Relaxed crystal structures

KFeCl4 (Pm), relaxed in r2SCAN+U+rVV10:
{"group": "Pm", "cell": {"a": 5.849, "b": 6.857, "c": 8.786, "beta": 99.47}, "sites": [["K", "1a", 0, 0, 0], ["K", "1b", 0.3863, 0.5, 0.6502], ["Fe", "1a", 0.7668, 0, 0.5506], ["Fe", "1b", 0.4066, 0.5, 0.1061], ["Cl", "1a", 0.391, 0, 0.5536], ["Cl", "1a", 0.8394, 0, 0.3154], ["Cl", "1b", 0.0298, 0.5, 0.104], ["Cl", "1b", 0.5896, 0.5, 0.3442], ["Cl", "2c", 0.4794, 0.2424, 0.9682], ["Cl", "2c", 0.9078, 0.2573, 0.6901]]}

FeGaCl3 (P-1), relaxed in r2SCAN+U+rVV10:
{"group": "P-1", "cell": {"a": 6.734, "b": 6.814, "c": 6.833, "alpha": 118.25, "beta": 119.21, "gamma": 91.5}, "sites": [["Fe", "1a", 0, 0, 0], ["Fe", "1e", 0.5, 0.5, 0], ["Ga", "2i", 0.2376, 0.7791, 0.5152], ["Cl", "2i", 0.2071, 0.2009, 0.4995], ["Cl", "2i", 0.2437, 0.3413, 0.0757], ["Cl", "2i", 0.2978, 0.8077, 0.0003]]}

Rb5Fe3Cl12 (Fmm2), relaxed in r2SCAN+U+rVV10:
{"group": "Fmm2", "cell": {"a": 6.983, "b": 21.082, "c": 15.756}, "sites": [["Fe", "4a", 0, 0, 0.003], ["Fe", "8c", 0, 0.3334, -0.0025], ["Rb", "4a", 0, 0, 0.3572], ["Rb", "8c", 0, 0.3376, 0.3528], ["Rb", "8c", 0, 0.3332, 0.6374], ["Cl", "16e", 0.2449, 0.0811, 1.0005], ["Cl", "8b", 0.25, 0.25, -0.0111], ["Cl", "4a", 0, 0, 0.1508], ["Cl", "4a", 0, 0, 0.8515], ["Cl", "8c", 0, 0.3265, 0.1489], ["Cl", "8c", 0, 0.3394, 0.8433]]}

Rb3Fe2Cl8 (Amm2), relaxed in r2SCAN+U+rVV10:
{"group": "Amm2", "cell": {"a": 6.974, "b": 6.98, "c": 15.796}, "sites": [["Fe", "2a", 0, 0, 0.0013], ["Fe", "2b", 0.5, 0, 0.503], ["Rb", "2a", 0, 0, 0.354], ["Rb", "2b", 0.5, 0, 0.8532], ["Rb", "2b", 0.5, 0, 0.1408], ["Cl", "8f", 0.2587, 0.2571, 0.9973], ["Cl", "2a", 0, 0, 0.1484], ["Cl", "2a", 0, 0, 0.8521], ["Cl", "2b", 0.5, 0, 0.65], ["Cl", "2b", 0.5, 0, 0.3461]]}

K5Fe3Cl12 (Fmm2), relaxed in r2SCAN+U+rVV10:
{"group": "Fmm2", "cell": {"a": 6.886, "b": 21.156, "c": 15.003}, "sites": [["Fe", "4a", 0, 0, 0.003], ["Fe", "8c", 0, 0.3328, 0.9849], ["K", "4a", 0, 0, 0.3607], ["K", "8c", 0, 0.3477, 0.3437], ["K", "8c", 0, 0.3296, 0.625], ["Cl", "16e", 0.2455, 0.0815, 0.0002], ["Cl", "8b", 0.25, 0.25, 0.9643], ["Cl", "4a", 0, 0, 0.1563], ["Cl", "4a", 0, 0, 0.8437], ["Cl", "8c", 0, 0.3178, 0.1431], ["Cl", "8c", 0, 0.3516, 0.8266]]}

Rb5Fe3Cl12 (Cm), relaxed in r2SCAN+U+rVV10:
{"group": "Cm", "cell": {"a": 21.081, "b": 7.01, "c": 8.635, "beta": 114.24}, "sites": [["Fe", "2a", 0.001, 0, 0.006], ["Fe", "2a", 0.3376, 0, 0.0027], ["Fe", "2a", 0.6665, 0, -0.0036], ["Cl", "4b", 0.0888, 0.2571, 1.001], ["Cl", "4b", 0.9165, 0.2491, 0.9949], ["Cl", "4b", 0.2479, 0.2565, 0.9917], ["Cl", "2a", 0.0558, 0, 0.3025], ["Cl", "2a", 0.9544, 0, 0.6966], ["Cl", "2a", 0.3763, 0, 0.3044], ["Cl", "2a", 0.7264, 0, 0.2997], ["Cl", "2a", 0.2807, 0, 0.6923], ["Cl", "2a", 0.6163, 0, 0.696], ["Rb", "2a", 0.4548, 0, 0.7206], ["Rb", "2a", 0.7865, 0, 0.7105], ["Rb", "2a", 0.1184, 0, 0.7053], ["Rb", "2a", 0.8878, 0, 0.2813], ["Rb", "2a", 0.2133, 0, 0.2832]]}

Rb5Fe3Cl12 (P1), relaxed in r2SCAN+U+rVV10:
{"group": "P1", "cell": {"a": 7.088, "b": 7.105, "c": 14.01, "alpha": 90.72, "beta": 104.03, "gamma": 119.57}, "sites": [["Rb", "1a", 0, 0, 0], ["Rb", "1a", 0.0689, 0.5318, 0.6082], ["Rb", "1a", 0.2676, 0.129, 0.4009], ["Rb", "1a", 0.5312, 0.2673, 0.8032], ["Rb", "1a", 0.782, 0.3844, 0.1666], ["Fe", "1a", 0.3725, 0.687, 0.0627], ["Fe", "1a", 0.5352, 0.7581, 0.2944], ["Fe", "1a", 0.685, 0.8382, 0.5314], ["Cl", "1a", 0.0638, 0.0376, 0.6247], ["Cl", "1a", 0.2859, 0.8674, 0.1901], ["Cl", "1a", 0.2969, 0.6367, 0.4145], ["Cl", "1a", 0.3175, 0.4018, 0.195], ["Cl", "1a", 0.448, 0.9843, 0.971], ["Cl", "1a", 0.5191, 0.527, 0.9792], ["Cl", "1a", 0.5709, 0.0191, 0.6226], ["Cl", "1a", 0.5893, 0.5464, 0.6215], ["Cl", "1a", 0.7565, 0.1132, 0.4172], ["Cl", "1a", 0.7789, 0.6519, 0.4169], ["Cl", "1a", 0.7955, 0.9129, 0.198], ["Cl", "1a", 0.9867, 0.4588, 0.9679]]}
